Relaxed crystal structures

In36OsTe17Se18 (Cm), relaxed in r2SCAN+rVV10:
{"group": "Cm", "cell": {"a": 21.41, "b": 12.469, "c": 17.124, "beta": 90.94}, "sites": [["In", "2a", 0, 0, 0], ["In", "2a", 0.0012, 0, 0.1626], ["In", "2a", 0.1103, 0, 0.657], ["In", "2a", 0.1142, 0, 0.4965], ["In", "2a", 0.3352, 0, 0.0045], ["In", "2a", 0.3374, 0, 0.17], ["In", "2a", 0.4379, 0, 0.6899], ["In", "2a", 0.4431, 0, 0.5304], ["In", "2a", 0.6656, 0, 0.9979], ["In", "2a", 0.6673, 0, 0.1608], ["In", "2a", 0.772, 0, 0.4944], ["In", "2a", 0.7761, 0, 0.6547], ["In", "4b", 0.0024, 0.3309, 0.1634], ["In", "4b", 0.0806, 0.3691, 0.4704], ["In", "4b", 0.0996, 0.3423, 0.6361], ["In", "4b", 0.1654, 0.1658, 0.0004], ["In", "4b", 0.1682, 0.1656, 0.1633], ["In", "4b", 0.2755, 0.1666, 0.6548], ["In", "4b", 0.2773, 0.1656, 0.4926], ["In", "4b", 0.332, 0.3349, 0.9981], ["In", "4b", 0.3337, 0.3351, 0.1607], ["In", "4b", 0.4408, 0.3364, 0.6571], ["In", "4b", 0.4422, 0.3391, 0.495], ["In", "4b", 0.4993, 0.1659, 0.9999], ["Os", "2a", 0.4951, 0, 0.3938], ["Te", "2a", 0.2225, 0, 0.4055], ["Te", "2a", 0.223, 0, 0.7427], ["Te", "2a", 0.5587, 0, 0.7468], ["Te", "2a", 0.8818, 0, 0.4074], ["Te", "2a", 0.8862, 0, 0.7458], ["Te", "4b", 0.0524, 0.161, 0.4096], ["Te", "4b", 0.0561, 0.1728, 0.7349], ["Te", "4b", 0.2106, 0.3341, 0.4153], ["Te", "4b", 0.2124, 0.3335, 0.7285], ["Te", "4b", 0.3827, 0.1806, 0.7516], ["Te", "4b", 0.3974, 0.1581, 0.4119], ["Se", "2a", 0.1098, 0, 0.9287], ["Se", "2a", 0.1131, 0, 0.233], ["Se", "2a", 0.4432, 0, 0.9293], ["Se", "2a", 0.4551, 0, 0.2434], ["Se", "2a", 0.7754, 0, 0.9261], ["Se", "2a", 0.7787, 0, 0.2316], ["Se", "4b", 0.1095, 0.3319, 0.9296], ["Se", "4b", 0.1139, 0.3335, 0.2326], ["Se", "4b", 0.2769, 0.1638, 0.9328], ["Se", "4b", 0.2808, 0.1687, 0.2335], ["Se", "4b", 0.4438, 0.3333, 0.9305], ["Se", "4b", 0.4456, 0.3338, 0.2315]]}

In36TcTe17Se18 (P3m1), relaxed in r2SCAN+rVV10:
{"group": "P3m1", "cell": {"a": 12.468, "c": 16.958}, "sites": [["In", "3d", 0.0907, 0.9093, 0], ["In", "3d", 0.1063, 0.8937, 0.1649], ["In", "3d", 0.2203, 0.7797, 0.52], ["In", "3d", 0.221, 0.779, 0.686], ["In", "3d", 0.4431, 0.5569, 0.0128], ["In", "3d", 0.4432, 0.5568, 0.1753], ["In", "3d", 0.5562, 0.4438, 0.5155], ["In", "3d", 0.5563, 0.4437, 0.6796], ["In", "3d", 0.7764, 0.2236, 0.0126], ["In", "3d", 0.7761, 0.2239, 0.1753], ["In", "3d", 0.8884, 0.1116, 0.6788], ["In", "3d", 0.8891, 0.1109, 0.5144], ["Tc", "1a", 0, 0, 0.8816], ["Te", "1a", 0, 0, 0.2622], ["Te", "1b", "1/3", "2/3", 0.2637], ["Te", "1b", "1/3", "2/3", 0.9245], ["Te", "1c", "2/3", "1/3", 0.2648], ["Te", "1c", "2/3", "1/3", 0.9243], ["Te", "6e", 0.0004, 0.3302, 0.9292], ["Te", "6e", 0.0028, 0.3303, 0.2557], ["Se", "3d", 0.1049, 0.8951, 0.7562], ["Se", "3d", 0.1115, 0.8885, 0.4452], ["Se", "3d", 0.4433, 0.5567, 0.4505], ["Se", "3d", 0.4459, 0.5541, 0.7521], ["Se", "3d", 0.7782, 0.2218, 0.4448], ["Se", "3d", 0.7781, 0.2219, 0.7496]]}

MnIn36Te18Se17 (P3m1), relaxed in r2SCAN+rVV10:
{"group": "P3m1", "cell": {"a": 12.517, "c": 16.943}, "sites": [["Mn", "1a", 0, 0, 0], ["In", "1a", 0, 0, 0.2112], ["In", "1a", 0, 0, 0.3743], ["In", "1b", "1/3", "2/3", 0.2023], ["In", "1b", "1/3", "2/3", 0.3653], ["In", "1c", "2/3", "1/3", 0.2052], ["In", "1c", "2/3", "1/3", 0.3678], ["In", "3d", 0.0974, 0.9026, 0.8857], ["In", "3d", 0.1079, 0.8921, 0.7177], ["In", "3d", 0.4441, 0.5559, 0.7054], ["In", "3d", 0.4445, 0.5555, 0.8692], ["In", "3d", 0.7772, 0.2228, 0.706], ["In", "3d", 0.7772, 0.2228, 0.8701], ["In", "6e", 0.0028, 0.3353, 0.1999], ["In", "6e", 0.3314, 0.0007, 0.3639], ["Te", "3d", 0.2217, 0.7783, 0.4494], ["Te", "3d", 0.2232, 0.7768, 0.1139], ["Te", "3d", 0.554, 0.446, 0.4495], ["Te", "3d", 0.5567, 0.4433, 0.1166], ["Te", "3d", 0.8871, 0.1129, 0.4539], ["Te", "3d", 0.8927, 0.1073, 0.1139], ["Se", "1a", 0, 0, 0.6386], ["Se", "1b", "1/3", "2/3", 0.6346], ["Se", "1b", "1/3", "2/3", 0.9385], ["Se", "1c", "2/3", "1/3", 0.634], ["Se", "1c", "2/3", "1/3", 0.9398], ["Se", "6e", 0.0024, 0.3305, 0.6408], ["Se", "6e", 0.3352, 0.0011, 0.9383]]}

NiIn36Te17Se18 (P3m1), relaxed in r2SCAN+rVV10:
{"group": "P3m1", "cell": {"a": 12.438, "c": 17.155}, "sites": [["Ni", "1a", 0, 0, 0], ["In", "3d", 0.0942, 0.9058, 0.0871], ["In", "3d", 0.1072, 0.8928, 0.2493], ["In", "3d", 0.2215, 0.7785, 0.7584], ["In", "3d", 0.2216, 0.7784, 0.595], ["In", "3d", 0.4436, 0.5564, 0.0896], ["In", "3d", 0.4437, 0.5563, 0.2507], ["In", "3d", 0.5558, 0.4442, 0.5922], ["In", "3d", 0.5559, 0.4441, 0.7547], ["In", "3d", 0.7765, 0.2235, 0.0906], ["In", "3d", 0.7764, 0.2236, 0.2518], ["In", "3d", 0.889, 0.111, 0.5921], ["In", "3d", 0.8889, 0.1111, 0.7547], ["Te", "1a", 0, 0, 0.3432], ["Te", "1b", "1/3", "2/3", 0.0026], ["Te", "1b", "1/3", "2/3", 0.3377], ["Te", "1c", "2/3", "1/3", 0.0027], ["Te", "1c", "2/3", "1/3", 0.3401], ["Te", "6e", 0.0007, 0.3274, 0.0077], ["Te", "6e", 0.0012, 0.3325, 0.3343], ["Se", "3d", 0.1086, 0.8914, 0.8274], ["Se", "3d", 0.1116, 0.8884, 0.523], ["Se", "3d", 0.4437, 0.5563, 0.525], ["Se", "3d", 0.4454, 0.5546, 0.8261], ["Se", "3d", 0.7781, 0.2219, 0.5223], ["Se", "3d", 0.7779, 0.2221, 0.8243]]}

In36RuTe17Se18 (Cm), relaxed in r2SCAN+rVV10:
{"group": "Cm", "cell": {"a": 21.431, "b": 12.451, "c": 17.149, "beta": 90.72}, "sites": [["In", "2a", 0, 0, 0], ["In", "2a", 0.0008, 0, 0.1625], ["In", "2a", 0.1105, 0, 0.6564], ["In", "2a", 0.1133, 0, 0.4958], ["In", "2a", 0.335, 0, 0.0039], ["In", "2a", 0.3364, 0, 0.1686], ["In", "2a", 0.4406, 0, 0.6849], ["In", "2a", 0.4445, 0, 0.5253], ["In", "2a", 0.6659, 0, 0.9983], ["In", "2a", 0.6672, 0, 0.1609], ["In", "2a", 0.7736, 0, 0.4952], ["In", "2a", 0.7768, 0, 0.6555], ["In", "4b", 0.002, 0.331, 0.162], ["In", "4b", 0.0848, 0.3712, 0.4753], ["In", "4b", 0.1017, 0.3425, 0.6399], ["In", "4b", 0.1658, 0.1661, 0.0011], ["In", "4b", 0.1678, 0.166, 0.1639], ["In", "4b", 0.2759, 0.1665, 0.6554], ["In", "4b", 0.2766, 0.1662, 0.4936], ["In", "4b", 0.3324, 0.3346, 0.9983], ["In", "4b", 0.3337, 0.3348, 0.1608], ["In", "4b", 0.4414, 0.3363, 0.6578], ["In", "4b", 0.4423, 0.3386, 0.4961], ["In", "4b", 0.4996, 0.1663, 0.9991], ["Ru", "2a", 0.5008, 0, 0.3908], ["Te", "2a", 0.2225, 0, 0.4064], ["Te", "2a", 0.2226, 0, 0.7426], ["Te", "2a", 0.5589, 0, 0.7491], ["Te", "2a", 0.8834, 0, 0.4078], ["Te", "2a", 0.8866, 0, 0.7463], ["Te", "4b", 0.0529, 0.1654, 0.411], ["Te", "4b", 0.0563, 0.1721, 0.7358], ["Te", "4b", 0.2119, 0.3349, 0.4152], ["Te", "4b", 0.2141, 0.3335, 0.7311], ["Te", "4b", 0.3838, 0.1778, 0.7501], ["Te", "4b", 0.3963, 0.1582, 0.4141], ["Se", "2a", 0.1104, 0, 0.9297], ["Se", "2a", 0.1124, 0, 0.2333], ["Se", "2a", 0.4434, 0, 0.9293], ["Se", "2a", 0.4533, 0, 0.2394], ["Se", "2a", 0.7759, 0, 0.9268], ["Se", "2a", 0.7785, 0, 0.2315], ["Se", "4b", 0.1103, 0.3319, 0.9297], ["Se", "4b", 0.1128, 0.3343, 0.2328], ["Se", "4b", 0.277, 0.1642, 0.9327], ["Se", "4b", 0.2803, 0.1687, 0.2335], ["Se", "4b", 0.444, 0.3336, 0.93], ["Se", "4b", 0.4453, 0.3334, 0.2314]]}

In36ReTe17Se18 (P3m1), relaxed in r2SCAN+rVV10:
{"group": "P3m1", "cell": {"a": 12.488, "c": 16.873}, "sites": [["In", "3d", 0.0912, 0.9088, 0], ["In", "3d", 0.1062, 0.8938, 0.1664], ["In", "3d", 0.2198, 0.7802, 0.5249], ["In", "3d", 0.2204, 0.7796, 0.692], ["In", "3d", 0.4428, 0.5572, 0.0175], ["In", "3d", 0.443, 0.557, 0.1805], ["In", "3d", 0.5564, 0.4436, 0.5199], ["In", "3d", 0.5564, 0.4436, 0.6848], ["In", "3d", 0.7763, 0.2237, 0.0167], ["In", "3d", 0.776, 0.224, 0.18], ["In", "3d", 0.8892, 0.1108, 0.519], ["In", "3d", 0.8885, 0.1115, 0.6844], ["Re", "1a", 0, 0, 0.8839], ["Te", "1a", 0, 0, 0.2642], ["Te", "1b", "1/3", "2/3", 0.2696], ["Te", "1b", "1/3", "2/3", 0.9286], ["Te", "1c", "2/3", "1/3", 0.2699], ["Te", "1c", "2/3", "1/3", 0.9284], ["Te", "6e", 0.0034, 0.3294, 0.2596], ["Te", "6e", 0.3322, 0.0001, 0.9329], ["Se", "3d", 0.1031, 0.8969, 0.7638], ["Se", "3d", 0.1113, 0.8887, 0.4495], ["Se", "3d", 0.4432, 0.5568, 0.4558], ["Se", "3d", 0.4459, 0.5541, 0.7572], ["Se", "3d", 0.7783, 0.2217, 0.4491], ["Se", "3d", 0.7781, 0.2219, 0.7549]]}
